Relaxed point defects in AgCuZrTe3 (C2/m)

Each is one defect in a periodic cell, named by the atoms that it adds and removes. Nearby atoms may have rearranged, and its site needn't be the most stable one. Unless it was free, the lattice is the bulk crystal's, which may come from another functional.

One Te vacancy (Ag8Cu8Te23Zr8, charge +2), loosely relaxed in r2SCAN:
47
Lattice="-0.7063 -8.3719 7.3291 0.7063 -8.3719 -7.3291 10.55 -6.2789 -0.2623" pbc="T T T"
Zr 3.838 -10.461 -6.975
Te 9.246 -14.77 -6.444
Ag 1.605 -8.404 -6.182
Te 5.809 -12.602 -5.852
Te 2.398 -10.449 -4.583
Cu 4.983 -10.532 -4.383
Cu 4.889 -14.567 -4.252
Cu 6.295 -12.615 -3.296
Cu 5.79 -8.371 -3.253
Cu 6.288 -16.728 -3.115
Te 8.87 -12.648 -3.11
Te 8.889 -16.75 -2.98
Te 5.513 -10.492 -1.825
Te 5.5 -6.243 -1.818
Te 5.481 -14.624 -1.716
Ag 9.724 -18.854 -1.43
Ag 9.762 -14.647 -1.413
Te 2.055 -12.54 -1.373
Ag 9.998 -10.95 -1.401
Te 2.135 -4.17 -1.383
Te 2.095 -8.368 -1.346
Zr 7.52 -16.734 -0.558
Zr 7.498 -12.567 -0.649
Zr 6.879 -8.369 -0.311
Zr 3.087 -14.643 0.32
Zr 3.089 -10.49 0.359
Zr 3.083 -6.273 0.364
Te 8.536 -10.347 0.884
Te 8.531 -18.858 1.105
Te 8.545 -14.633 1.107
Ag 0.835 -12.569 1.123
Ag 0.861 -8.372 1.152
Ag 0.896 -4.124 1.155
Te 5.116 -16.753 1.499
Te 5.096 -12.551 1.471
Te 4.957 -8.392 1.708
Te 1.66 -14.645 2.708
Te 1.616 -10.482 2.72
Te 1.618 -6.246 2.729
Cu 4.249 -14.603 2.934
Cu 4.172 -10.57 3.076
Cu 5.584 -12.508 4.028
Te 8.158 -12.51 4.22
Te 4.782 -10.462 5.598
Ag 9.266 -14.238 5.906
Te 1.423 -8.4 5.931
Zr 6.782 -12.551 6.685

One Te vacancy (Ag8Cu8Te23Zr8, charge -2), loosely relaxed in r2SCAN:
47
Lattice="-0.7063 -8.3719 7.3291 0.7063 -8.3719 -7.3291 10.55 -6.2789 -0.2623" pbc="T T T"
Zr 3.838 -10.442 -6.995
Te 9.254 -14.702 -6.223
Ag 1.504 -8.416 -6.207
Te 5.801 -12.593 -5.865
Te 2.408 -10.484 -4.613
Cu 4.997 -10.523 -4.357
Cu 4.971 -14.633 -4.301
Cu 6.367 -12.606 -3.305
Cu 6.301 -16.73 -3.233
Cu 6.008 -8.356 -3.187
Te 8.919 -16.763 -2.979
Te 8.951 -12.268 -2.911
Te 5.517 -14.642 -1.754
Te 5.47 -10.517 -1.811
Te 5.456 -6.199 -1.776
Ag 9.614 -9.725 -1.592
Ag 9.707 -18.971 -1.496
Ag 9.682 -14.533 -1.481
Te 2.049 -12.586 -1.336
Te 2.066 -8.402 -1.333
Te 2.023 -4.153 -1.339
Zr 7.512 -16.765 -0.594
Zr 7.466 -12.344 -0.58
Zr 7.258 -8.345 -0.59
Zr 3.135 -14.714 0.341
Zr 3.097 -6.279 0.315
Zr 3.142 -10.523 0.379
Te 8.536 -18.888 1.059
Te 8.489 -14.628 1.052
Ag 0.831 -12.592 1.15
Te 8.549 -10.403 1.111
Ag 0.802 -8.377 1.133
Ag 0.802 -4.186 1.109
Te 5.132 -16.746 1.537
Te 5.093 -12.53 1.524
Te 5.066 -8.374 1.542
Te 1.679 -14.686 2.71
Te 1.649 -10.466 2.724
Te 1.675 -6.268 2.706
Cu 4.266 -14.584 3
Cu 4.253 -10.461 3.065
Cu 5.652 -12.501 4.06
Te 8.229 -12.869 4.404
Te 4.815 -10.438 5.606
Ag 8.914 -15.34 5.726
Te 1.295 -8.391 5.977
Zr 6.766 -12.735 6.762

One Te vacancy (Ag8Cu8Te23Zr8, charge +1, atomic moments summing to 0.6 μB), loosely relaxed in r2SCAN:
47
Lattice="-0.7063 -8.3719 7.3291 0.7063 -8.3719 -7.3291 10.55 -6.2789 -0.2623" pbc="T T T"
Zr 3.86 -10.461 -6.983
Te 9.313 -14.745 -6.365
Ag 1.626 -8.415 -6.181
Te 5.801 -12.611 -5.854
Te 2.424 -10.446 -4.573
Cu 4.997 -10.533 -4.375
Cu 4.88 -14.581 -4.249
Cu 6.296 -12.614 -3.299
Cu 5.795 -8.359 -3.242
Cu 6.279 -16.714 -3.141
Te 8.873 -12.628 -3.095
Te 8.882 -16.767 -2.985
Te 5.506 -10.501 -1.819
Te 5.474 -6.207 -1.826
Te 5.488 -14.622 -1.72
Ag 9.708 -18.883 -1.432
Ag 9.732 -14.652 -1.422
Te 2.045 -12.54 -1.362
Ag 9.978 -10.899 -1.389
Te 2.136 -4.165 -1.383
Te 2.08 -8.371 -1.342
Zr 7.506 -16.759 -0.559
Zr 7.49 -12.495 -0.643
Zr 6.943 -8.332 -0.358
Zr 3.106 -14.645 0.314
Zr 3.094 -10.488 0.364
Zr 3.09 -6.281 0.36
Te 8.577 -10.363 0.948
Te 8.511 -18.899 1.087
Te 8.51 -14.625 1.084
Ag 0.822 -12.58 1.128
Ag 0.828 -8.37 1.144
Ag 0.914 -4.115 1.158
Te 5.11 -16.752 1.505
Te 5.09 -12.533 1.467
Te 4.97 -8.372 1.658
Te 1.677 -14.652 2.706
Te 1.615 -10.475 2.712
Te 1.614 -6.253 2.717
Cu 4.261 -14.591 2.927
Cu 4.178 -10.534 3.068
Cu 5.586 -12.491 4.017
Te 8.154 -12.553 4.24
Te 4.791 -10.448 5.598
Ag 9.229 -14.325 5.908
Te 1.419 -8.39 5.929
Zr 6.745 -12.637 6.688

One Te vacancy (Ag8Cu8Te23Zr8, charge -1, atomic moments summing to 0.6 μB), loosely relaxed in r2SCAN:
47
Lattice="-0.7063 -8.3719 7.3291 0.7063 -8.3719 -7.3291 10.55 -6.2789 -0.2623" pbc="T T T"
Zr 3.826 -10.479 -6.995
Te 9.241 -14.672 -6.214
Ag 1.499 -8.413 -6.209
Te 5.806 -12.59 -5.846
Te 2.399 -10.484 -4.615
Cu 4.975 -14.629 -4.299
Cu 4.994 -10.512 -4.35
Cu 6.362 -12.587 -3.287
Cu 6.301 -16.73 -3.23
Cu 5.996 -8.356 -3.199
Te 8.927 -16.754 -2.982
Te 8.948 -12.269 -2.915
Te 5.517 -14.63 -1.75
Te 5.477 -10.492 -1.789
Te 5.466 -6.207 -1.772
Ag 9.594 -9.73 -1.591
Ag 9.72 -18.96 -1.496
Ag 9.706 -14.531 -1.489
Te 2.067 -12.584 -1.339
Te 2.074 -8.393 -1.338
Te 1.992 -4.17 -1.344
Zr 7.51 -16.748 -0.614
Zr 7.497 -12.426 -0.579
Zr 7.262 -8.335 -0.55
Zr 3.113 -14.721 0.333
Zr 3.082 -6.259 0.326
Zr 3.121 -10.505 0.376
Te 8.533 -18.855 1.055
Te 8.515 -14.644 1.058
Ag 0.834 -12.587 1.143
Te 8.518 -10.426 1.092
Ag 0.82 -8.376 1.132
Ag 0.78 -4.186 1.114
Te 5.127 -16.751 1.528
Te 5.088 -12.549 1.505
Te 5.049 -8.383 1.556
Te 1.678 -14.683 2.706
Te 1.651 -10.466 2.723
Te 1.674 -6.264 2.707
Cu 4.271 -14.603 2.992
Cu 4.255 -10.477 3.058
Cu 5.668 -12.509 4.05
Te 8.248 -12.865 4.405
Te 4.822 -10.45 5.595
Ag 8.904 -15.341 5.736
Te 1.3 -8.409 5.981
Zr 6.792 -12.683 6.754

One Ag vacancy (Ag7Cu8Te24Zr8, charge -1), relaxed in r2SCAN:
47
Lattice="-0.7063 -8.3719 7.3291 0.7063 -8.3719 -7.3291 10.55 -6.2789 -0.2623" pbc="T T T"
Zr 3.796 -10.444 -6.998
Te 9.26 -14.657 -6.261
Te 5.772 -12.573 -5.842
Te 2.326 -10.23 -4.735
Te 2.344 -6.49 -4.717
Cu 4.886 -10.507 -4.313
Cu 6.277 -12.542 -3.278
Cu 6.26 -8.368 -3.286
Te 8.894 -16.752 -2.994
Te 8.887 -12.553 -2.991
Te 8.868 -8.362 -2.987
Te 5.486 -14.637 -1.767
Te 5.465 -10.45 -1.763
Te 5.456 -6.261 -1.777
Ag 9.745 -18.842 -1.413
Ag 9.728 -14.645 -1.415
Te 2.057 -12.541 -1.36
Ag 9.734 -10.446 -1.414
Te 2.046 -4.197 -1.358
Te 2.042 -8.373 -1.326
Zr 7.468 -16.744 -0.612
Zr 7.455 -12.533 -0.618
Zr 7.452 -8.324 -0.607
Zr 3.09 -14.688 0.32
Zr 3.084 -10.482 0.356
Zr 3.085 -6.273 0.354
Te 8.522 -18.843 1.079
Te 8.506 -14.635 1.079
Te 8.508 -10.452 1.075
Ag 0.865 -12.644 1.188
Ag 0.838 -8.37 1.19
Ag 0.851 -4.102 1.187
Te 5.101 -16.777 1.476
Te 5.075 -12.578 1.494
Te 5.068 -8.393 1.492
Te 1.665 -10.494 2.735
Te 1.667 -6.233 2.735
Cu 4.215 -14.654 2.992
Cu 4.273 -10.479 3.004
Cu 4.273 -6.288 3.004
Cu 5.582 -12.547 4.059
Cu 5.58 -8.367 4.055
Te 8.185 -12.583 4.348
Te 4.777 -10.444 5.565
Ag 9.056 -14.657 5.962
Te 1.3 -8.385 6.024
Zr 6.766 -12.592 6.735

One Zr vacancy (Ag8Cu8Te24Zr7, charge -4), loosely relaxed in r2SCAN:
47
Lattice="-0.7063 -8.3719 7.3291 0.7063 -8.3719 -7.3291 10.55 -6.2789 -0.2623" pbc="T T T"
Zr 3.827 -10.455 -6.979
Te 9.238 -14.53 -6.191
Ag 1.491 -8.363 -6.202
Te 5.78 -12.574 -5.821
Te 2.36 -10.465 -4.622
Cu 4.942 -10.487 -4.267
Cu 6.208 -12.558 -3.223
Cu 6.468 -8.358 -3.117
Te 8.855 -16.76 -3.026
Te 8.83 -12.505 -2.968
Te 5.463 -14.658 -1.758
Te 5.507 -10.456 -1.763
Te 5.508 -6.255 -1.751
Ag 9.69 -18.863 -1.457
Ag 9.684 -14.636 -1.459
Ag 9.602 -10.311 -1.413
Te 2.052 -8.385 -1.361
Te 2.053 -12.58 -1.337
Te 2.069 -4.179 -1.345
Zr 7.424 -16.742 -0.633
Zr 7.496 -12.483 -0.536
Zr 3.165 -10.466 0.319
Zr 3.169 -6.283 0.317
Zr 3.135 -14.711 0.355
Te 8.509 -18.786 1.069
Te 8.505 -14.703 1.067
Ag 0.818 -12.569 1.136
Te 8.542 -10.551 1.115
Ag 0.823 -8.373 1.123
Ag 0.798 -4.192 1.101
Te 5.077 -16.775 1.545
Te 5.075 -12.584 1.488
Te 5.16 -8.398 1.472
Te 1.684 -14.651 2.719
Te 1.684 -10.467 2.693
Te 1.68 -6.27 2.695
Cu 4.284 -10.423 2.99
Cu 4.271 -6.354 2.994
Cu 4.273 -14.652 3.061
Te 8.319 -16.755 4.118
Cu 5.509 -12.543 4.09
Cu 5.522 -8.373 4.05
Te 8.128 -12.641 4.365
Te 4.764 -10.443 5.578
Ag 8.835 -14.827 5.936
Te 1.321 -8.378 5.988
Zr 6.78 -12.612 6.793

One Zr vacancy (Ag8Cu8Te24Zr7, charge -3, atomic moments summing to 0.7 μB), relaxed in r2SCAN:
47
Lattice="-0.7063 -8.3719 7.3291 0.7063 -8.3719 -7.3291 10.55 -6.2789 -0.2623" pbc="T T T"
Zr 3.814 -10.449 -6.981
Te 9.242 -14.588 -6.276
Ag 1.497 -8.349 -6.217
Te 5.786 -12.581 -5.832
Te 2.346 -10.444 -4.623
Cu 4.925 -10.516 -4.292
Cu 6.219 -12.564 -3.244
Cu 6.375 -8.351 -3.144
Te 8.906 -8.432 -3.054
Te 8.85 -16.759 -3.008
Te 8.836 -12.599 -2.994
Te 5.511 -10.464 -1.783
Te 5.496 -6.237 -1.76
Te 5.468 -14.652 -1.745
Ag 9.724 -10.477 -1.456
Ag 9.712 -18.841 -1.427
Ag 9.694 -14.668 -1.409
Te 2.089 -4.182 -1.353
Te 2.059 -12.559 -1.334
Te 2.047 -8.381 -1.344
Zr 7.412 -16.757 -0.617
Zr 7.488 -12.491 -0.554
Zr 3.163 -10.452 0.338
Zr 3.164 -6.289 0.332
Zr 3.129 -14.69 0.351
Te 8.546 -10.512 1.041
Te 8.514 -18.797 1.094
Te 8.493 -14.709 1.109
Ag 0.83 -12.571 1.148
Ag 0.817 -4.181 1.115
Ag 0.825 -8.364 1.153
Te 5.058 -16.769 1.539
Te 5.083 -12.564 1.49
Te 5.16 -8.397 1.483
Te 1.685 -14.653 2.721
Te 1.678 -10.468 2.708
Te 1.687 -6.252 2.707
Cu 4.27 -14.625 3.041
Cu 4.271 -10.417 3.007
Cu 4.273 -6.354 2.998
Cu 5.517 -12.528 4.087
Cu 5.528 -8.368 4.059
Te 8.132 -12.561 4.338
Te 4.759 -10.433 5.594
Ag 8.896 -14.731 5.856
Te 1.336 -8.366 5.975
Zr 6.776 -12.613 6.779

One interstitial Te atom (Ag8Cu8Te25Zr8, charge -2), loosely relaxed in r2SCAN:
49
Lattice="-0.7063 -8.3719 7.3291 0.7063 -8.3719 -7.3291 10.55 -6.2789 -0.2623" pbc="T T T"
Zr 3.72 -10.616 -6.883
Te 9.07 -14.629 -6.219
Ag 1.399 -8.389 -6.034
Te 5.729 -12.517 -5.722
Te 2.262 -10.517 -4.494
Te 2.32 -6.242 -4.522
Cu 4.952 -14.656 -4.264
Cu 4.864 -10.487 -4.193
Ag 10.539 -14.672 -3.435
Cu 6.161 -12.57 -3.152
Cu 6.198 -8.399 -3.187
Te 8.7 -16.853 -3.052
Te 8.699 -12.49 -3.041
Te 8.794 -8.462 -2.862
Te 5.327 -14.668 -1.698
Te 5.476 -6.235 -1.707
Te 5.43 -10.48 -1.636
Te 2.257 -8.313 -1.35
Ag 9.662 -18.715 -1.319
Te 1.977 -12.559 -1.265
Ag 9.582 -10.571 -1.325
Te 1.884 -4.205 -1.3
Zr 7.348 -16.589 -0.472
Te 9.43 -14.643 -0.519
Zr 7.373 -8.451 -0.485
Zr 7.349 -12.758 -0.439
Zr 2.984 -14.722 0.394
Zr 3.085 -10.403 0.373
Zr 3.156 -6.181 0.407
Te 8.444 -18.76 1.162
Ag 0.775 -12.541 1.229
Te 8.421 -10.557 1.179
Ag 1.172 -8.316 1.212
Ag 0.701 -4.222 1.23
Te 4.931 -12.536 1.506
Te 4.919 -16.81 1.563
Te 5.031 -8.386 1.565
Te 7.73 -14.69 1.71
Te 1.616 -10.45 2.799
Te 1.649 -6.24 2.819
Cu 4.252 -14.645 3.047
Cu 4.198 -10.462 3.08
Cu 5.532 -12.524 4.082
Cu 5.446 -8.383 4.141
Te 8.146 -12.485 4.47
Te 4.68 -10.469 5.639
Ag 8.885 -14.659 5.971
Te 1.21 -8.446 6.096
Zr 6.659 -12.443 6.787

One interstitial Ag atom (Ag9Cu8Te24Zr8, charge +1), relaxed in r2SCAN:
49
Lattice="-0.7063 -8.3719 7.3291 0.7063 -8.3719 -7.3291 10.55 -6.2789 -0.2623" pbc="T T T"
Zr 3.793 -10.517 -6.958
Te 9.204 -14.648 -6.231
Ag 1.543 -8.377 -6.15
Te 5.761 -12.592 -5.83
Te 2.362 -10.468 -4.583
Cu 4.965 -10.475 -4.327
Cu 6.255 -12.553 -3.274
Cu 6.254 -8.345 -3.267
Te 8.851 -16.752 -3.002
Te 8.858 -12.56 -3.005
Te 8.854 -8.411 -2.983
Te 5.456 -14.628 -1.758
Te 5.456 -10.436 -1.767
Te 5.453 -6.26 -1.757
Ag 9.703 -18.816 -1.409
Ag 9.671 -14.649 -1.434
Te 2.023 -12.559 -1.355
Ag 9.705 -10.48 -1.41
Te 2.012 -8.374 -1.356
Te 2.021 -4.198 -1.35
Zr 7.416 -16.772 -0.628
Zr 7.42 -12.506 -0.634
Zr 7.427 -8.359 -0.588
Zr 3.082 -10.474 0.324
Zr 3.081 -6.293 0.332
Zr 3.089 -14.625 0.366
Te 8.42 -14.643 1.038
Te 8.481 -18.84 1.094
Ag 0.8 -12.581 1.149
Te 8.482 -10.451 1.093
Ag 0.815 -8.379 1.115
Ag 0.799 -4.173 1.152
Te 5.056 -16.77 1.494
Te 5.056 -12.568 1.495
Te 5.057 -8.395 1.491
Te 1.658 -14.644 2.744
Te 1.657 -10.499 2.725
Te 1.654 -6.243 2.729
Cu 4.26 -14.662 3.003
Cu 4.265 -10.469 2.995
Cu 4.258 -6.308 3.003
Ag 10.16 -14.667 3.397
Cu 5.535 -12.557 4.063
Cu 5.547 -8.365 4.057
Te 8.142 -12.529 4.349
Te 4.746 -10.459 5.565
Ag 8.994 -14.643 5.96
Te 1.377 -8.381 6.029
Zr 6.717 -12.552 6.744

One interstitial Zr atom (Ag8Cu8Te24Zr9, charge +4), relaxed in r2SCAN:
49
Lattice="-0.7063 -8.3719 7.3291 0.7063 -8.3719 -7.3291 10.55 -6.2789 -0.2623" pbc="T T T"
Zr 3.844 -10.552 -6.939
Te 9.191 -14.635 -6.176
Ag 1.543 -8.377 -6.046
Te 5.768 -12.6 -5.804
Te 2.413 -10.51 -4.581
Cu 5.009 -10.43 -4.329
Cu 6.255 -12.571 -3.265
Cu 6.321 -8.32 -3.283
Te 8.865 -16.773 -3.026
Te 8.85 -12.495 -3.014
Te 5.497 -10.401 -1.791
Te 5.499 -6.252 -1.762
Te 5.474 -14.63 -1.748
Ag 9.717 -14.627 -1.549
Ag 9.741 -18.806 -1.412
Ag 9.733 -10.449 -1.412
Te 2.069 -8.368 -1.421
Te 2.044 -4.198 -1.356
Te 2.055 -12.544 -1.348
Zr 7.434 -16.792 -0.657
Zr 7.417 -12.45 -0.655
Zr 7.419 -8.347 -0.535
Zr 3.162 -10.465 0.274
Zr 3.139 -6.285 0.27
Zr 3.121 -14.584 0.393
Te 8.524 -14.619 1.006
Ag 0.864 -8.365 0.985
Te 8.501 -18.833 1.085
Ag 0.816 -12.57 1.15
Te 8.508 -10.433 1.091
Ag 0.818 -4.184 1.148
Te 5.083 -16.74 1.485
Te 5.077 -12.541 1.531
Te 5.06 -8.382 1.502
Te 1.593 -10.431 2.713
Te 1.611 -6.293 2.732
Te 1.688 -14.607 2.761
Cu 4.283 -14.651 3.013
Cu 4.223 -10.459 2.992
Cu 4.246 -6.313 3.016
Zr -0.351 -8.354 3.662
Cu 5.621 -12.546 4.074
Cu 5.562 -8.357 4.057
Te 8.245 -16.707 4.337
Te 8.252 -12.568 4.348
Te 4.771 -10.465 5.534
Ag 8.984 -14.625 6.078
Te 1.324 -8.382 6.057
Zr 6.684 -12.537 6.792

One interstitial Zr atom (Ag8Cu8Te24Zr9, charge +3, atomic moments summing to 0.6 μB), loosely relaxed in r2SCAN:
49
Lattice="-0.7063 -8.3719 7.3291 0.7063 -8.3719 -7.3291 10.55 -6.2789 -0.2623" pbc="T T T"
Zr 3.837 -10.541 -6.944
Te 9.185 -14.629 -6.161
Ag 1.56 -8.376 -6.029
Te 5.773 -12.595 -5.816
Te 2.411 -10.516 -4.575
Cu 5.007 -10.434 -4.327
Cu 6.256 -12.568 -3.271
Cu 6.298 -8.317 -3.27
Te 8.864 -16.782 -3.03
Te 8.852 -12.488 -3.018
Te 8.926 -8.327 -2.976
Te 5.474 -14.631 -1.757
Te 5.49 -10.406 -1.781
Te 5.488 -6.241 -1.753
Ag 9.702 -14.627 -1.564
Ag 9.734 -18.821 -1.411
Te 2.055 -12.549 -1.354
Ag 9.731 -10.439 -1.41
Te 2.078 -8.374 -1.434
Te 2.045 -4.194 -1.355
Zr 7.438 -16.789 -0.657
Zr 7.424 -12.462 -0.651
Zr 7.421 -8.337 -0.534
Zr 3.142 -10.471 0.292
Zr 3.135 -6.295 0.268
Zr 3.116 -14.585 0.394
Te 8.522 -14.63 0.985
Ag 0.859 -8.362 0.957
Te 8.499 -18.825 1.091
Ag 0.819 -12.552 1.148
Te 8.509 -10.439 1.09
Ag 0.824 -4.195 1.147
Te 5.081 -16.739 1.492
Te 5.077 -12.538 1.522
Te 5.069 -8.391 1.49
Te 1.606 -10.414 2.699
Te 1.633 -6.305 2.713
Te 1.69 -14.591 2.766
Cu 4.284 -14.642 3.019
Cu 4.228 -10.457 2.999
Cu 4.263 -6.313 3.001
Zr -0.351 -8.361 3.663
Cu 5.62 -12.546 4.069
Cu 5.563 -8.359 4.05
Te 8.243 -12.588 4.364
Te 4.772 -10.465 5.546
Ag 8.99 -14.639 6.106
Te 1.326 -8.372 6.079
Zr 6.707 -12.532 6.772

Te in place of one Ag atom (Ag7Cu8Te25Zr8, charge +1), loosely relaxed in r2SCAN:
48
Lattice="-0.7063 -8.3719 7.3291 0.7063 -8.3719 -7.3291 10.55 -6.2789 -0.2623" pbc="T T T"
Zr 3.796 -10.313 -7.02
Te 8.964 -14.686 -6.269
Te 5.743 -12.554 -5.889
Te 1.782 -8.17 -5.646
Te 2.434 -10.666 -4.437
Cu 5.004 -10.499 -4.356
Cu 6.276 -12.586 -3.311
Cu 6.286 -8.381 -3.261
Te 8.857 -16.771 -3.023
Te 8.876 -12.577 -3.027
Te 8.887 -8.342 -2.988
Te 5.448 -14.65 -1.768
Te 5.463 -10.484 -1.796
Te 5.473 -6.254 -1.788
Ag 9.677 -10.46 -1.454
Ag 9.707 -18.849 -1.441
Ag 9.703 -14.661 -1.443
Te 2.028 -8.369 -1.361
Te 2.042 -12.668 -1.335
Te 2.014 -4.097 -1.325
Zr 7.457 -16.753 -0.634
Zr 7.459 -12.563 -0.636
Zr 7.396 -8.381 -0.631
Zr 3.077 -10.496 0.3
Zr 3.084 -6.251 0.311
Zr 3.099 -14.805 0.354
Te 8.489 -18.853 1.071
Te 8.497 -14.664 1.061
Ag 0.805 -12.623 1.134
Te 8.466 -10.479 1.068
Ag 0.811 -8.363 1.147
Ag 0.764 -4.169 1.12
Te 5.082 -12.57 1.428
Te 5.107 -16.771 1.507
Te 5.024 -8.398 1.47
Te 1.644 -10.489 2.687
Te 1.638 -6.227 2.701
Cu 4.424 -14.634 2.967
Cu 4.251 -10.489 2.97
Cu 4.241 -6.293 2.978
Te 1.878 -14.267 3.056
Cu 5.613 -12.511 3.991
Cu 5.536 -8.373 4.038
Te 8.199 -12.618 4.344
Te 4.739 -10.451 5.549
Te 1.406 -8.4 5.72
Ag 9.048 -14.676 6.008
Zr 6.727 -12.561 6.697

Te in place of one Cu atom (Ag8Cu7Te25Zr8, charge +1), loosely relaxed in r2SCAN:
48
Lattice="-0.7063 -8.3719 7.3291 0.7063 -8.3719 -7.3291 10.55 -6.2789 -0.2623" pbc="T T T"
Te 9.207 -14.643 -6.17
Ag 1.589 -8.406 -6.119
Te 5.751 -12.553 -5.811
Te 2.474 -10.474 -4.587
Cu 5.037 -10.489 -4.253
Te 6.74 -8.392 -3.995
Cu 6.241 -12.506 -3.223
Te 8.853 -16.742 -3.046
Te 8.826 -12.55 -2.97
Te 9.352 -8.318 -2.733
Te 5.441 -14.57 -1.812
Te 5.475 -10.467 -1.585
Te 5.478 -6.206 -1.56
Ag 9.673 -18.822 -1.418
Ag 9.7 -14.651 -1.429
Te 1.964 -12.479 -1.387
Te 2.013 -4.31 -1.369
Ag 9.726 -10.604 -1.306
Te 2.023 -8.382 -1.335
Zr 7.472 -16.733 -0.653
Zr 7.428 -12.556 -0.551
Zr 7.497 -8.35 -0.589
Zr 3.006 -14.567 0.245
Zr 3.037 -2.217 0.262
Zr 3.075 -10.474 0.366
Zr 3.082 -6.329 0.387
Te 4.877 -16.757 0.776
Te 8.474 -18.798 1.108
Te 8.475 -14.685 1.095
Te 8.481 -10.457 1.146
Ag 0.79 -12.552 1.175
Ag 0.797 -8.391 1.166
Ag 0.824 -4.221 1.214
Te 5.026 -12.632 1.505
Te 5.058 -8.402 1.505
Te 1.749 -14.66 2.729
Te 1.656 -10.467 2.75
Te 1.643 -6.311 2.775
Cu 4.253 -10.508 2.981
Cu 4.237 -6.259 2.999
Cu 4.316 -14.65 3.124
Cu 5.529 -12.594 4.092
Cu 5.546 -8.367 4.053
Te 8.104 -12.545 4.347
Te 4.743 -10.509 5.506
Ag 9.049 -14.424 6.05
Te 1.283 -8.403 5.961
Zr 6.722 -12.546 6.789

Te in place of one Zr atom (Ag8Cu8Te25Zr7, charge -1, atomic moments summing to 0.6 μB), relaxed in r2SCAN:
48
Lattice="-0.7063 -8.3719 7.3291 0.7063 -8.3719 -7.3291 10.55 -6.2789 -0.2623" pbc="T T T"
Zr 3.791 -10.476 -6.96
Te 9.232 -14.485 -6.23
Ag 1.503 -8.367 -6.187
Te 5.753 -12.55 -5.83
Te 2.341 -10.45 -4.596
Cu 4.94 -10.456 -4.295
Cu 6.234 -12.577 -3.278
Cu 6.238 -16.721 -3.244
Cu 6.313 -8.368 -3.246
Te 8.851 -16.749 -3.025
Te 8.837 -12.612 -3.03
Te 5.43 -14.657 -1.75
Te 5.459 -10.527 -1.765
Te 5.433 -6.186 -1.761
Ag 9.741 -10.541 -1.474
Ag 9.73 -18.816 -1.423
Ag 9.734 -14.673 -1.426
Te 2.052 -12.563 -1.339
Te 2.05 -8.379 -1.343
Te 2.072 -4.202 -1.339
Zr 7.42 -16.731 -0.629
Zr 7.423 -12.673 -0.627
Te 7.518 -8.34 -0.562
Zr 3.089 -14.684 0.359
Zr 3.116 -10.467 0.356
Zr 3.099 -6.295 0.367
Te 8.529 -18.787 1.108
Te 8.535 -14.706 1.107
Te 8.527 -10.644 1.113
Ag 0.781 -4.172 1.132
Ag 0.835 -12.575 1.154
Ag 0.837 -8.374 1.16
Te 5.062 -16.769 1.496
Te 5.055 -12.597 1.494
Te 5.034 -8.387 1.559
Te 1.661 -14.666 2.738
Te 1.643 -10.473 2.734
Te 1.637 -6.253 2.737
Cu 4.261 -14.684 3.027
Cu 4.228 -10.464 3.017
Cu 4.224 -6.279 3.024
Cu 5.512 -12.528 4.05
Te 8.234 -16.738 4.285
Te 8.115 -12.502 4.292
Te 4.723 -10.417 5.569
Ag 9.047 -14.528 5.853
Te 1.342 -8.385 5.981
Zr 6.691 -12.418 6.692

Ag in place of one Te atom (Ag9Cu8Te23Zr8, charge +1), relaxed in r2SCAN:
48
Lattice="-0.7063 -8.3719 7.3291 0.7063 -8.3719 -7.3291 10.55 -6.2789 -0.2623" pbc="T T T"
Zr 3.807 -10.504 -6.998
Te 9.234 -14.697 -6.268
Ag 1.538 -8.404 -6.193
Te 5.812 -12.602 -5.844
Te 2.4 -10.485 -4.605
Cu 4.991 -10.54 -4.358
Cu 4.981 -14.625 -4.303
Cu 6.364 -12.602 -3.274
Cu 6.319 -16.738 -3.23
Cu 5.954 -8.372 -3.231
Te 8.936 -16.746 -2.972
Te 8.959 -12.374 -2.906
Te 5.491 -10.493 -1.786
Te 5.49 -6.218 -1.769
Te 5.518 -14.635 -1.737
Ag 9.613 -9.899 -1.534
Ag 9.752 -18.89 -1.429
Ag 9.743 -14.58 -1.429
Te 1.98 -4.19 -1.35
Te 2.069 -12.565 -1.336
Te 2.075 -8.396 -1.334
Zr 7.496 -16.744 -0.609
Zr 7.505 -12.531 -0.576
Zr 7.227 -8.341 -0.52
Zr 3.099 -14.682 0.337
Zr 3.075 -6.275 0.335
Zr 3.114 -10.491 0.376
Te 8.514 -10.388 1.048
Te 8.541 -18.827 1.121
Te 8.533 -14.675 1.13
Ag 0.798 -4.186 1.135
Ag 0.857 -12.565 1.168
Ag 0.842 -8.378 1.161
Te 5.096 -16.768 1.504
Te 5.106 -12.567 1.505
Te 5.056 -8.39 1.558
Te 1.68 -14.674 2.719
Te 1.678 -10.459 2.747
Te 1.678 -6.261 2.723
Cu 4.278 -14.613 2.984
Cu 4.279 -10.507 3.045
Ag 7.879 -16.649 3.836
Cu 5.678 -12.517 4.051
Te 8.271 -12.738 4.417
Te 4.821 -10.459 5.592
Ag 8.97 -15.146 5.834
Te 1.321 -8.403 5.974
Zr 6.801 -12.567 6.747
